Relaxed structures from a DFT study of an O vacancy near the interface of amorphous HfO2 on amorphous InGa3Zn2O8

They can include metastable forms and reference structures, such as a clean host or a free molecule. Learned potentials proposed many of the starting structures, and made any amorphous part.

A reaction's end (Ga30H2Hf40In10O159Zn20), relaxed in HSE06:
261
Lattice="11 0 0 0 11 0 0 0 25.96" pbc="T T T"
O 6.261 8.409 0.01
Ga 0.83 4.83 0.173
O 0.642 1.348 0.446
Ga 1.79 9.343 0.59
O 4.481 5.76 0.739
O 4.25 10.97 0.695
O 10.271 5.831 0.917
O 0.446 8.097 0.879
O 3.424 8.445 0.913
Zn 4.723 1.844 1.111
In 9.776 2.412 1.116
O 7.734 9.945 1.29
O 7.2 5.771 1.584
Zn 7.311 0.82 1.739
O 1.799 5.508 1.663
Zn 7.067 7.91 1.741
In 9.788 9.764 1.84
Zn 5.683 4.571 2.034
O 1.049 10.357 1.978
Ga 4.495 9.749 2.11
Ga 1.391 1.28 2.187
O 6.21 2.608 2.167
O 3.132 2.009 2.263
Ga 0.493 6.756 2.271
O 8.969 7.735 2.349
O 0.584 3.03 2.425
In 3.449 6.75 2.446
O 9.352 0.829 2.481
O 8.898 3.71 2.539
Ga 8.869 5.597 2.514
Zn 2.591 3.846 2.707
O 5.224 8.05 2.847
O 5.771 0.029 2.99
O 1.711 7.83 3.147
O 4.218 4.901 3.362
O 10.556 5.79 3.545
O 3.349 10.126 3.509
Zn 7.536 2.891 3.621
Ga 1.505 9.631 3.739
Zn 4.03 0.965 3.771
Ga 0.138 4.072 3.909
O 10.265 9.602 3.975
O 1.154 0.737 4.102
O 8.121 6.021 4.263
In 10.068 0.765 4.51
In 9.005 7.924 4.489
Ga 6.733 10.634 4.487
O 1.873 4.303 4.572
Ga 5.42 7.859 4.707
O 7.066 8.869 4.701
O 3.476 6.905 4.873
O 8.016 0.939 4.953
O 10.221 2.955 5.043
O 6.599 3.541 5.121
Ga 3.453 5.057 5.152
O 3.656 1.957 5.312
Ga 7.193 5.178 5.567
O 1.582 9.287 5.584
O 5.887 6.435 5.73
O 5.848 0.248 5.975
In 1.869 1.251 6.04
Ga 2.747 8.026 6.116
Zn 5.048 2.897 6.195
O 4.551 8.696 6.331
O 9.696 7.886 6.441
O 10.78 0.318 6.554
Zn 10.982 9.306 6.678
Ga 7.448 1.111 6.77
Ga 10.402 3.394 6.812
O 4.061 4.54 6.824
Ga 4.712 10.382 7.1
O 1.005 2.634 7.327
O 10.508 5.142 7.285
O 7.926 5.176 7.282
O 2.997 0.001 7.383
Zn 5.631 7.247 7.416
O 6.309 2.313 7.591
O 9.062 2.315 7.594
Ga 9.093 6.609 7.621
O 2.012 7.44 7.687
O 8.293 10.764 7.799
Ga 9.914 0.627 8.216
O 7.381 7.647 8.231
Zn 0.886 5.914 8.26
O 5.762 10.383 8.588
In 7.662 3.608 8.716
O 0.367 9.839 8.654
Ga 4.188 4.691 8.754
O 4.515 6.681 8.889
Ga 7.426 9.415 8.851
Ga 2.167 10.366 8.905
Zn 1.733 2.686 9.028
O 3.736 2.901 9.125
Zn 5.511 1.491 9.178
O 10.166 6.911 9.203
Ga 2.814 7.413 9.419
O 5.977 4.654 9.531
O 2.334 5.494 9.566
O 3.426 9.194 9.56
O 1.939 0.809 9.973
O 9.92 1.003 10.049
Ga 10.69 8.723 10.013
O 7.169 2.065 10.134
O 8.914 9.349 10.129
In 6.321 6.643 10.169
O 8.803 4.184 10.481
O 6.395 8.834 10.477
O 1.311 7.875 10.576
O 4.808 0.692 10.741
Ga 9.524 5.88 10.678
Ga 4.835 9.877 10.661
O 1.087 3.194 10.758
Ga 8.317 0.932 11.003
In 3.354 2.065 11.134
Zn 0.51 0.503 11.19
O 8.131 6.891 11.169
Ga 1.818 4.877 11.367
Zn 7.279 3.469 11.68
O 3.489 4.079 11.668
O 10.965 5.378 11.662
Ga 7.916 8.828 11.681
O 0.072 9.648 11.834
O 5.175 6.611 11.891
In 10.338 3.127 12.079
O 7.651 10.707 12.196
O 4.46 9.345 12.364
O 8.448 2.07 12.509
Ga 4.766 5.002 12.532
Ga 1.127 8.094 12.472
O 2.069 6.379 12.774
O 2.924 1.099 12.889
O 0.117 1.303 12.931
O 6.047 3.817 13.05
Zn 5.672 8.048 13.167
O 1.199 3.775 13.358
O 10.582 7.48 13.389
O 7.575 8.271 13.374
Zn 10.363 10.453 13.466
Zn 3.43 10.31 13.554
O 9.58 4.299 13.694
Hf 0.181 5.569 13.824
O 2.118 8.669 14.031
Hf 7.425 0.843 14.081
Hf 1.773 2.078 14.149
O 4.227 5.27 14.31
Zn 8.971 7.604 14.521
Hf 3.135 6.933 14.645
O 8.862 10.706 14.736
O 5.732 1.866 14.922
O 4.906 7.904 14.944
Hf 5.314 3.813 15.179
O 0.295 10.519 15.154
O 6.176 10.478 15.214
O 8.563 2.154 15.306
O 1.6 5.737 15.284
O 3.066 10.878 15.369
O 3.149 2.91 15.477
Hf 8.875 4.18 15.639
O 7.022 4.929 15.567
O 10.005 5.951 15.566
O 0.696 1.904 15.851
Hf 9.969 0.82 16.122
Hf 1.586 9.429 16.129
O 8.038 7.882 16.177
Hf 4.752 0.562 16.286
Hf 6.202 8.732 16.346
O 2.672 7.638 16.567
O 10.977 8.101 16.786
O 10.981 4.055 16.905
Hf 0.623 6.175 17.002
Hf 1.898 2.974 17.179
O 5.295 3.977 17.177
O 4.798 9.774 17.426
O 8.42 4.335 17.611
O 5.476 7.201 17.58
O 9.994 10.408 17.609
O 6.05 1.188 17.734
Hf 6.77 5.578 17.826
Hf 9.103 8.512 17.82
O 2.287 10.067 17.83
O 3.522 1.775 17.859
O 9.589 1.873 17.87
O 2.13 4.832 17.994
O 7.371 9.616 18.023
Hf 3.659 8.099 18.394
O 1.083 1.75 18.674
Hf 10.056 3.718 18.741
O 8.166 6.82 18.707
O 10.737 5.791 18.839
Hf 5.273 2.798 18.863
O 1.689 7.553 19.065
Hf 6.607 0.034 19.35
Hf 2.723 0.442 19.329
Hf 10.267 0.555 19.293
O 6.099 4.715 19.487
O 3.833 6.398 19.611
O 10.058 8.347 19.62
O 6.975 2.14 19.882
Hf 1.768 5.629 19.896
O 4.676 0.967 20.047
O 3.623 9.427 19.988
O 0.947 10.54 19.956
H 9.957 2.302 20.124
O 8.837 4.5 20.161
O 8.498 10.912 20.163
O 0.642 3.928 20.297
Hf 9.404 6.455 20.424
O 4.157 3.432 20.453
Hf 0.838 8.689 20.579
O 6.268 9.831 20.995
H 10.464 0.802 21.202
O 2.306 1.576 21.206
Hf 4.719 5.339 21.153
Hf 7.611 3.368 21.323
O 0.377 6.689 21.304
O 8.089 7.701 21.363
Hf 0.452 2.36 21.554
O 2.673 5.586 21.721
Hf 4.458 9.065 21.837
Hf 8.2 9.653 21.832
Hf 4.159 1.994 22.006
O 6.601 4.965 21.997
O 5.304 7.199 21.986
O 2.334 8.417 22.049
O 10.344 9.437 21.986
O 9.302 2.88 22.355
O 9.091 5.695 22.468
O 6.347 2.198 22.615
O 4.271 10.967 22.557
O 4.239 3.93 22.928
Hf 7.237 6.7 22.957
Hf 1.668 6.773 23.047
O 0.727 3.496 23.187
O 0.445 0.961 23.36
O 7.17 8.753 23.465
O 8.723 10.743 23.526
Hf 9.829 4.293 23.692
Hf 10.726 10.164 23.796
O 0.42 8.207 24.004
O 4.246 8.891 24.013
O 3.225 1.686 24.088
O 3.107 6.34 24.4
O 0.311 5.779 24.468
O 5.79 5.954 24.486
Hf 6.876 2.187 24.573
O 8.022 3.891 24.609
Hf 3.916 10.809 24.587
Hf 1.332 2.156 24.714
O 6.055 0.266 24.764
Hf 4.093 4.511 24.785
O 8.435 6.731 24.751
O 1.904 10.292 24.997
Hf 7.529 9.915 25.136
Hf 10.211 7.339 25.371
Hf 4.638 7.447 25.369
O 5.349 3.039 25.546
O 10.636 3.479 25.501
O 2.333 3.829 25.539
O 9.635 9.411 25.505
Zn 7.323 5.39 25.682
O 8.173 1.398 25.947
